Relaxed structures from a DFT study of Cl2 adsorbed on amorphous SiO2 with 4.1 OH per nm²

They can include metastable forms and reference structures, such as a clean host or a free molecule. Learned potentials proposed many of the starting structures, and made any amorphous part.

A slab (Cl2H12O60Si29), relaxed in r2SCAN+rVV10 with the first 34 atoms held:
103
Lattice="12.0481 0 0 -0.1842 12.0409 0 0 0 28" pbc="T T F"
H 6.495 8.504 5
H 1.397 2.37 5.221
H 5.891 4.253 5.189
H 11.44 11.547 5.236
O 0.269 11.591 5.618
O 0.771 2.226 5.933
O 8.161 3.645 6.092
H 10.633 4.226 6.212
Si 6.606 3.958 6.436
Si 6.571 8.685 6.449
Si 0.771 0.764 6.654
O 7.192 10.182 6.744
H 2.94 4.14 6.884
Si 9.444 3.98 7.027
O 5.941 2.668 7.147
O 7.549 7.546 7.092
O 5.076 8.57 7.086
O 2.237 0.405 7.21
O 6.488 5.182 7.481
O 9.145 0.083 7.704
O 11.695 0.874 7.784
O 9.067 5.368 7.81
O 3.884 10.753 7.875
O 9.703 2.679 7.951
Si 7.654 6.183 7.968
Si 7.948 10.878 8
Si 3.326 0.06 8.346
Si 10.2 1.178 8.301
Si 4.285 9.267 8.312
O 8.806 9.659 8.647
O 2.967 8.441 8.835
O 6.863 11.426 9.101
O 5.329 9.28 9.562
O 2.308 11.819 9.685
Si 3.014 4.292 8.328
O 3.004 5.888 8.461
O 4.471 1.165 8.66
Si 5.366 2.515 8.669
O 4.385 3.748 8.987
O 1.807 3.577 9.143
O 7.323 6.418 9.536
Si 2.849 7.02 9.571
O 6.528 2.621 9.811
O 10.352 1.096 9.902
Si 9.196 9.473 10.215
O 1.404 6.792 10.277
O 11.731 3.28 10.546
O 10.681 9.996 10.505
O 4.135 7.026 10.573
Si 1.3 3.305 10.66
O 9 7.96 10.715
Si 7.106 11.492 10.704
O 9.04 3.183 10.771
Si 10.451 2.37 10.906
Si 4.96 8.399 10.91
O 7.967 0.862 11.036
Si 7.609 2.435 11.01
Si 7.656 7.08 10.966
Si 2.012 0.278 11.143
O 8.179 10.362 11.104
O 1.947 1.911 11.214
O 0.336 11.777 11.38
O 6.406 7.994 11.49
O 1.704 4.571 11.622
Si 1.186 6.116 11.741
O 5.863 11.324 11.724
O 3.966 9.254 11.848
Si 11.429 10.567 11.817
O 7.945 6.049 12.169
O 2.766 11.619 12.269
O 10.722 1.834 12.398
O 11.725 6.121 12.352
O 0.222 9.305 12.374
O 7.136 2.758 12.523
O 1.971 7.171 12.71
O 10.37 11.221 12.888
Si 3.37 10.272 12.957
Si 1.174 8.442 13.372
Si 5.952 11.276 13.377
Si 10.299 0.701 13.458
H 8.006 10.392 13.457
Si 8.248 6.454 13.729
O 8.75 0.938 13.819
Si 11.205 6.582 13.843
O 9.716 7.176 13.756
O 6.229 0.726 13.95
Si 7.383 1.853 13.878
O 2.281 9.494 13.883
O 7.136 10.261 13.851
O 4.574 10.672 13.938
H 7.031 8.328 14.134
O 7.12 7.392 14.369
O 0.158 7.737 14.426
O 8.359 5.101 14.626
O 11.272 0.972 14.733
Cl 1.24 2.798 14.683
Cl 2.741 4.13 14.74
H 11.782 4.601 14.826
O 11.11 5.295 14.836
H 9.27 4.927 14.923
H 7.549 3.699 15.072
O 7.308 2.758 15.186
H 11.197 0.433 15.522

A slab (Cl2H12O60Si29), relaxed in r2SCAN+rVV10 with the first 34 atoms held:
103
Lattice="12.0481 0 0 -0.1842 12.0409 0 0 0 28" pbc="T T F"
H 6.495 8.504 5
H 1.397 2.37 5.221
H 5.891 4.253 5.189
H 11.44 11.547 5.236
O 0.269 11.591 5.618
O 0.771 2.226 5.933
O 8.161 3.645 6.092
H 10.633 4.226 6.212
Si 6.606 3.958 6.436
Si 6.571 8.685 6.449
Si 0.771 0.764 6.654
O 7.192 10.182 6.744
H 2.94 4.14 6.884
Si 9.444 3.98 7.027
O 5.941 2.668 7.147
O 7.549 7.546 7.092
O 5.076 8.57 7.086
O 2.237 0.405 7.21
O 6.488 5.182 7.481
O 9.145 0.083 7.704
O 11.695 0.874 7.784
O 9.067 5.368 7.81
O 3.884 10.753 7.875
O 9.703 2.679 7.951
Si 7.654 6.183 7.968
Si 7.948 10.878 8
Si 3.326 0.06 8.346
Si 10.2 1.178 8.301
Si 4.285 9.267 8.312
O 8.806 9.659 8.647
O 2.967 8.441 8.835
O 6.863 11.426 9.101
O 5.329 9.28 9.562
O 2.308 11.819 9.685
Si 3.014 4.292 8.329
O 3.003 5.888 8.463
O 4.471 1.165 8.66
Si 5.366 2.515 8.669
O 4.385 3.749 8.987
O 1.807 3.576 9.143
O 7.323 6.418 9.536
Si 2.848 7.02 9.572
O 6.528 2.621 9.81
O 10.352 1.097 9.902
Si 9.196 9.473 10.215
O 1.404 6.794 10.279
O 11.73 3.281 10.546
O 10.681 9.996 10.505
O 4.134 7.027 10.574
Si 1.3 3.306 10.66
O 9.001 7.96 10.715
Si 7.106 11.492 10.704
O 9.04 3.184 10.77
Si 10.451 2.371 10.906
Si 4.96 8.399 10.91
O 7.968 0.862 11.036
Si 7.609 2.435 11.01
Si 7.656 7.081 10.967
Si 2.012 0.279 11.143
O 8.179 10.363 11.104
O 1.947 1.912 11.214
O 0.336 11.778 11.38
O 6.407 7.995 11.49
O 1.703 4.572 11.622
Si 1.186 6.117 11.743
O 5.863 11.325 11.724
O 3.967 9.255 11.849
Si 11.428 10.568 11.817
O 7.945 6.05 12.17
O 2.766 11.62 12.269
O 10.722 1.835 12.398
O 11.726 6.121 12.356
O 0.223 9.307 12.374
O 7.136 2.758 12.522
O 1.971 7.172 12.712
O 10.369 11.221 12.888
Si 3.37 10.273 12.958
Si 1.174 8.444 13.372
Si 5.952 11.277 13.377
Si 10.299 0.702 13.458
H 8.007 10.394 13.456
Si 8.248 6.457 13.73
O 8.752 0.941 13.821
Si 11.204 6.584 13.845
O 9.715 7.18 13.756
Si 7.383 1.855 13.878
O 2.281 9.495 13.884
O 7.136 10.262 13.851
O 4.574 10.674 13.938
O 6.23 0.728 13.95
H 7.032 8.333 14.133
O 7.119 7.397 14.367
O 0.158 7.74 14.428
O 8.358 5.105 14.628
O 11.275 0.971 14.732
Cl 1.235 2.805 14.685
Cl 2.724 4.149 14.743
H 11.778 4.605 14.83
O 11.107 5.3 14.84
H 9.268 4.934 14.927
H 7.549 3.702 15.071
O 7.307 2.761 15.185
H 11.213 0.42 15.513

A slab (Cl2H12O60Si29), relaxed in r2SCAN+rVV10 with the first 34 atoms held:
103
Lattice="12.0481 0 0 -0.1842 12.0409 0 0 0 28" pbc="T T F"
H 6.495 8.504 5
H 1.397 2.37 5.221
H 5.891 4.253 5.189
H 11.44 11.547 5.236
O 0.269 11.591 5.618
O 0.771 2.226 5.933
O 8.161 3.645 6.092
H 10.633 4.226 6.212
Si 6.606 3.958 6.436
Si 6.571 8.685 6.449
Si 0.771 0.764 6.654
O 7.192 10.182 6.744
H 2.94 4.14 6.884
Si 9.444 3.98 7.027
O 5.941 2.668 7.147
O 7.549 7.546 7.092
O 5.076 8.57 7.086
O 2.237 0.405 7.21
O 6.488 5.182 7.481
O 9.145 0.083 7.704
O 11.695 0.874 7.784
O 9.067 5.368 7.81
O 3.884 10.753 7.875
O 9.703 2.679 7.951
Si 7.654 6.183 7.968
Si 7.948 10.878 8
Si 3.326 0.06 8.346
Si 10.2 1.178 8.301
Si 4.285 9.267 8.312
O 8.806 9.659 8.647
O 2.967 8.441 8.835
O 6.863 11.426 9.101
O 5.329 9.28 9.562
O 2.308 11.819 9.685
Si 3.014 4.292 8.329
O 3 5.888 8.465
O 4.47 1.165 8.66
Si 5.365 2.516 8.669
O 4.386 3.75 8.986
O 1.808 3.575 9.144
O 7.323 6.418 9.536
Si 2.846 7.021 9.574
O 6.528 2.622 9.811
O 10.353 1.097 9.902
Si 9.196 9.473 10.215
O 1.403 6.795 10.284
O 11.731 3.283 10.546
O 10.681 9.996 10.504
O 4.133 7.028 10.576
Si 1.3 3.307 10.661
O 9 7.96 10.714
Si 7.107 11.493 10.704
O 9.041 3.185 10.769
Si 10.452 2.371 10.906
Si 4.959 8.4 10.91
O 7.969 0.863 11.035
Si 7.61 2.436 11.009
Si 7.655 7.082 10.966
Si 2.011 0.279 11.143
O 8.179 10.363 11.104
O 1.946 1.912 11.216
O 0.336 11.778 11.378
O 6.406 7.997 11.489
O 1.704 4.572 11.623
Si 1.186 6.117 11.748
O 5.864 11.329 11.725
O 3.967 9.257 11.849
Si 11.43 10.567 11.816
O 7.942 6.052 12.172
O 2.765 11.622 12.27
O 10.724 1.835 12.397
O 11.726 6.119 12.364
O 0.225 9.307 12.371
O 7.139 2.759 12.523
O 1.972 7.173 12.716
O 10.371 11.221 12.887
Si 3.371 10.275 12.958
Si 1.175 8.446 13.373
Si 5.953 11.281 13.377
Si 10.302 0.702 13.457
H 8.008 10.399 13.46
Si 8.244 6.466 13.73
O 8.754 0.939 13.82
Si 11.2 6.591 13.849
O 9.712 7.189 13.752
Si 7.388 1.856 13.878
O 2.282 9.498 13.884
O 7.137 10.265 13.851
O 4.574 10.677 13.938
O 6.233 0.731 13.952
H 7.033 8.345 14.131
O 7.117 7.408 14.366
O 0.156 7.746 14.429
O 8.352 5.116 14.632
O 11.28 0.97 14.73
Cl 1.2 2.846 14.715
Cl 2.623 4.259 14.798
H 11.758 4.614 14.849
H 9.262 4.949 14.935
O 11.092 5.315 14.853
H 7.552 3.706 15.068
O 7.318 2.763 15.185
H 11.201 0.434 15.521

A slab (Cl2H12O60Si29), relaxed in r2SCAN+rVV10 with the first 34 atoms held:
103
Lattice="12.0481 0 0 -0.1842 12.0409 0 0 0 28" pbc="T T F"
H 6.495 8.504 5
H 1.397 2.37 5.221
H 5.891 4.253 5.189
H 11.44 11.547 5.236
O 0.269 11.591 5.618
O 0.771 2.226 5.933
O 8.161 3.645 6.092
H 10.633 4.226 6.212
Si 6.606 3.958 6.436
Si 6.571 8.685 6.449
Si 0.771 0.764 6.654
O 7.192 10.182 6.744
H 2.94 4.14 6.884
Si 9.444 3.98 7.027
O 5.941 2.668 7.147
O 7.549 7.546 7.092
O 5.076 8.57 7.086
O 2.237 0.405 7.21
O 6.488 5.182 7.481
O 9.145 0.083 7.704
O 11.695 0.874 7.784
O 9.067 5.368 7.81
O 3.884 10.753 7.875
O 9.703 2.679 7.951
Si 7.654 6.183 7.968
Si 7.948 10.878 8
Si 3.326 0.06 8.346
Si 10.2 1.178 8.301
Si 4.285 9.267 8.312
O 8.806 9.659 8.647
O 2.967 8.441 8.835
O 6.863 11.426 9.101
O 5.329 9.28 9.562
O 2.308 11.819 9.685
Si 3.015 4.293 8.329
O 3.004 5.889 8.459
O 4.47 1.166 8.66
Si 5.366 2.516 8.67
O 4.386 3.75 8.986
O 1.809 3.585 9.151
O 7.322 6.419 9.535
Si 2.849 7.02 9.57
O 6.526 2.623 9.812
O 10.346 1.089 9.902
Si 9.198 9.475 10.214
O 1.403 6.796 10.274
O 11.725 3.268 10.536
O 10.683 9.999 10.501
O 4.134 7.025 10.573
Si 1.292 3.308 10.663
O 9.002 7.962 10.714
Si 7.106 11.491 10.705
O 9.039 3.18 10.769
Si 10.447 2.361 10.909
Si 4.961 8.396 10.909
O 7.96 0.862 11.04
Si 7.607 2.436 11.013
Si 7.659 7.082 10.963
Si 2.012 0.282 11.142
O 8.18 10.362 11.103
O 1.948 1.917 11.222
O 0.336 11.785 11.375
O 6.407 7.99 11.492
O 1.665 4.576 11.634
Si 1.169 6.128 11.737
O 5.863 11.316 11.724
O 3.966 9.251 11.847
Si 11.427 10.576 11.813
O 7.96 6.047 12.162
O 11.704 6.156 12.343
O 2.768 11.623 12.268
O 10.721 1.833 12.402
O 0.229 9.316 12.364
O 7.142 2.761 12.527
O 1.959 7.17 12.714
O 10.367 11.224 12.883
Si 3.373 10.274 12.954
Si 1.174 8.454 13.367
Si 5.955 11.271 13.376
Si 10.304 0.703 13.472
H 8.013 10.398 13.482
Si 8.247 6.44 13.724
O 8.748 0.936 13.819
Cl 4.045 3.748 13.771
Si 11.196 6.613 13.838
O 9.7 7.188 13.771
O 6.231 0.722 13.945
Si 7.383 1.851 13.879
O 2.284 9.498 13.882
O 7.134 10.249 13.851
O 4.576 10.668 13.937
Cl 5.077 5.443 14.024
H 7.016 8.313 14.12
O 7.1 7.375 14.358
O 0.151 7.763 14.425
O 8.368 5.093 14.626
O 11.267 0.959 14.748
O 11.122 5.32 14.832
H 11.866 4.72 14.92
H 9.275 4.916 14.925
H 7.524 3.695 15.077
O 7.306 2.75 15.191
H 11.16 0.42 15.533
